Relaxed structures: Fm-3m Li2Te(111) on F-43m ZnSe(110)

5 cells of Li2Te(111) on 4 of ZnSe(110), with [1-21] along [1-10]; the film is strained by +0.5% and −1.5% in the plane and +0.3% along its normal. The learned potential PET-MAD placed the film on the substrate, for up to three pairs of terminations. DFT then relaxed up to 6 Å on each side of the interface, with the rest of the substrate held and the rest of the film rigid, and the same atoms of each slab alone.

The interface (50 Li, 40 Se, 25 Te and 40 Zn atoms), relaxed in r2SCAN+rVV10:
155
Lattice="-7.9828 0 0 -3.9914 -11.2894 0 0 0 50.4" pbc="T T F"
Se -7.986 -6.933 6.762
Se -3.995 -6.933 6.762
Se -7.986 -1.288 6.762
Se -3.995 -1.288 6.762
Zn -9.983 -8.054 7.394
Zn -5.992 -8.054 7.394
Zn -5.992 -2.409 7.394
Zn -2 -2.409 7.394
Zn -7.982 -5.657 8.831
Zn -3.991 -5.657 8.831
Zn -7.982 -0.012 8.831
Zn -3.991 -0.012 8.831
Se -9.979 -9.882 8.932
Se -5.988 -9.882 8.932
Se -5.988 -4.237 8.932
Se -1.996 -4.237 8.932
Zn -9.977 -8.457 10.93
Zn -5.986 -8.457 10.93
Se -7.982 -7.038 10.887
Se -3.991 -7.038 10.887
Zn -5.986 -2.812 10.93
Zn -1.994 -2.812 10.93
Se -7.982 -1.393 10.887
Se -3.991 -1.393 10.887
Se -9.979 -9.878 12.9
Se -5.987 -9.878 12.9
Zn -7.983 -5.645 12.9
Zn -3.991 -5.645 12.9
Se -5.987 -4.234 12.9
Se -1.996 -4.234 12.9
Zn -3.991 0 12.9
Zn 0 0 12.9
Zn -9.979 -8.467 14.896
Zn -5.987 -8.467 14.896
Se -7.983 -7.056 14.896
Se -3.991 -7.056 14.896
Zn -5.987 -2.822 14.896
Zn -1.996 -2.822 14.896
Se -7.983 -1.411 14.896
Se -3.991 -1.411 14.896
Se -9.979 -9.878 16.892
Se -5.987 -9.878 16.892
Zn -7.983 -5.645 16.892
Zn -3.991 -5.645 16.892
Se -5.987 -4.234 16.892
Se -1.996 -4.234 16.892
Zn -3.991 0 16.892
Zn 0 0 16.892
Zn -9.979 -8.467 18.887
Zn -5.987 -8.467 18.887
Se -7.983 -7.056 18.887
Se -3.991 -7.056 18.887
Zn -5.987 -2.822 18.887
Zn -1.996 -2.822 18.887
Se -7.983 -1.411 18.887
Se -3.991 -1.411 18.887
Zn -7.976 -11.264 20.841
Se -9.99 -9.89 20.872
Se -5.972 -9.876 20.862
Zn -7.987 -5.637 20.86
Zn -3.987 -5.646 20.907
Se -5.989 -4.233 20.871
Se -1.994 -4.229 20.871
Zn -7.988 -0.035 20.929
Zn -5.942 -8.423 22.831
Se -7.996 -7.076 22.837
Se -3.981 -1.443 22.796
Zn -10.011 -8.491 22.872
Se -3.966 -7.026 22.932
Zn -1.982 -2.857 22.895
Zn -5.998 -2.803 22.86
Se -7.991 -1.397 22.979
Zn -8.014 -10.937 24.337
Zn -7.982 -5.253 24.393
Se -6.015 -9.783 24.805
Se -5.951 -4.163 24.845
Zn -4.003 -11.115 24.917
Se -9.974 -9.768 24.939
Se -2.033 -4.164 24.926
Zn -4.011 -5.64 24.983
Li -1.579 -2.514 26.947
Li -5.638 -8.981 27.119
Li -9.432 -11.124 27.207
Li -9.363 -6.748 27.258
Li -5.628 -4.281 27.295
Te -4.134 -6.673 27.566
Te -0.186 -0.086 27.764
Te -4.151 -2.129 27.986
Te -8.117 -8.945 28.221
Te -8.15 -4.513 28.233
Li -10.808 -8.999 28.833
Li -2.832 -4.414 28.945
Li -6.797 -11.256 28.958
Li -6.787 -6.712 29.012
Li -6.802 -2.207 28.972
Li -4.157 -11.258 30.792
Li -4.137 -6.691 30.846
Li -4.151 -2.167 30.781
Li -8.129 -8.964 30.906
Li -8.14 -4.46 30.923
Te -10.826 -8.968 31.684
Te -6.775 -11.234 31.77
Te -6.757 -6.709 31.796
Te -2.833 -4.457 31.754
Te -6.795 -2.174 31.771
Li -9.446 -11.224 32.708
Li -5.455 -8.966 32.708
Li -9.446 -6.708 32.708
Li -5.455 -4.45 32.708
Li -1.463 -2.192 32.708
Li -6.794 -11.223 34.581
Li -10.786 -8.966 34.581
Li -6.794 -6.708 34.581
Li -2.803 -4.45 34.581
Li -6.794 -2.192 34.581
Te -9.45 -11.224 35.523
Te -5.459 -8.966 35.523
Te -9.45 -6.708 35.523
Te -5.459 -4.45 35.523
Te -1.468 -2.192 35.523
Li -4.124 -11.224 36.464
Li -8.116 -8.966 36.464
Li -4.124 -6.708 36.464
Li -8.116 -4.45 36.464
Li -4.124 -2.192 36.464
Li -9.455 -11.223 38.336
Li -5.464 -8.966 38.336
Li -9.455 -6.708 38.336
Li -5.464 -4.45 38.336
Li -1.472 -2.192 38.336
Te -4.128 -11.224 39.278
Te -8.12 -8.966 39.278
Te -4.128 -6.708 39.278
Te -8.12 -4.45 39.278
Te -4.128 -2.192 39.278
Li -6.781 -11.225 40.221
Li -10.772 -8.967 40.221
Li -6.781 -6.709 40.221
Li -2.789 -4.452 40.221
Li -6.781 -2.194 40.221
Li -4.121 -11.221 42.062
Li -8.113 -8.964 42.062
Li -4.121 -6.706 42.062
Li -8.113 -4.448 42.062
Li -4.121 -2.19 42.062
Te -6.778 -11.226 43.035
Te -10.77 -8.968 43.035
Te -6.778 -6.71 43.035
Te -2.787 -4.452 43.035
Te -6.778 -2.195 43.035
Li -9.427 -11.225 43.712
Li -5.435 -8.967 43.712
Li -9.427 -6.709 43.712
Li -5.435 -4.451 43.712
Li -1.444 -2.193 43.712

The strained slab of Fm-3m Li2Te(111) alone (50 Li and 25 Te atoms), relaxed in r2SCAN+rVV10:
75
Lattice="-7.9828 0 0 -3.9914 -11.2894 0 0 0 30.24" pbc="T T F"
Li -1.491 -2.188 6.943
Li -9.472 -11.219 6.958
Li -5.482 -8.96 6.951
Li -9.474 -6.703 6.953
Li -5.482 -4.445 6.959
Te -4.139 -11.221 7.627
Te -8.131 -8.962 7.631
Te -4.139 -6.705 7.629
Te -8.131 -4.446 7.631
Te -4.138 -2.189 7.627
Li -6.791 -11.228 8.602
Li -10.786 -8.964 8.601
Li -6.794 -6.707 8.602
Li -2.8 -4.45 8.604
Li -6.794 -2.191 8.601
Li -4.148 -11.221 10.436
Li -8.14 -8.964 10.431
Li -4.148 -6.707 10.437
Li -8.139 -4.448 10.436
Li -4.149 -2.19 10.435
Te -6.796 -11.224 11.388
Te -10.788 -8.965 11.388
Te -6.797 -6.708 11.389
Te -2.805 -4.449 11.389
Te -6.796 -2.191 11.387
Li -9.445 -11.225 12.293
Li -5.454 -8.967 12.293
Li -9.445 -6.709 12.293
Li -5.454 -4.451 12.293
Li -1.462 -2.193 12.293
Li -6.793 -11.224 14.165
Li -10.785 -8.966 14.165
Li -6.793 -6.709 14.165
Li -2.802 -4.451 14.165
Li -6.793 -2.193 14.165
Te -9.449 -11.225 15.107
Te -5.458 -8.967 15.107
Te -9.449 -6.709 15.107
Te -5.458 -4.451 15.107
Te -1.466 -2.193 15.107
Li -4.123 -11.225 16.049
Li -8.114 -8.967 16.049
Li -4.123 -6.709 16.049
Li -8.114 -4.451 16.049
Li -4.123 -2.193 16.049
Li -9.454 -11.224 17.921
Li -5.463 -8.966 17.921
Li -9.454 -6.709 17.921
Li -5.463 -4.451 17.921
Li -1.471 -2.193 17.921
Te -4.127 -11.225 18.863
Te -8.119 -8.967 18.863
Te -4.127 -6.709 18.863
Te -8.119 -4.451 18.863
Te -4.127 -2.193 18.863
Li -6.779 -11.226 19.805
Li -10.771 -8.968 19.805
Li -6.779 -6.71 19.805
Li -2.788 -4.452 19.805
Li -6.779 -2.195 19.805
Li -4.12 -11.222 21.647
Li -8.111 -8.964 21.647
Li -4.12 -6.707 21.647
Li -8.111 -4.449 21.647
Li -4.12 -2.191 21.647
Te -6.777 -11.227 22.62
Te -10.768 -8.969 22.62
Te -6.777 -6.711 22.62
Te -2.786 -4.453 22.62
Te -6.777 -2.195 22.62
Li -9.425 -11.226 23.297
Li -5.434 -8.968 23.297
Li -9.425 -6.71 23.297
Li -5.434 -4.452 23.297
Li -1.442 -2.194 23.297
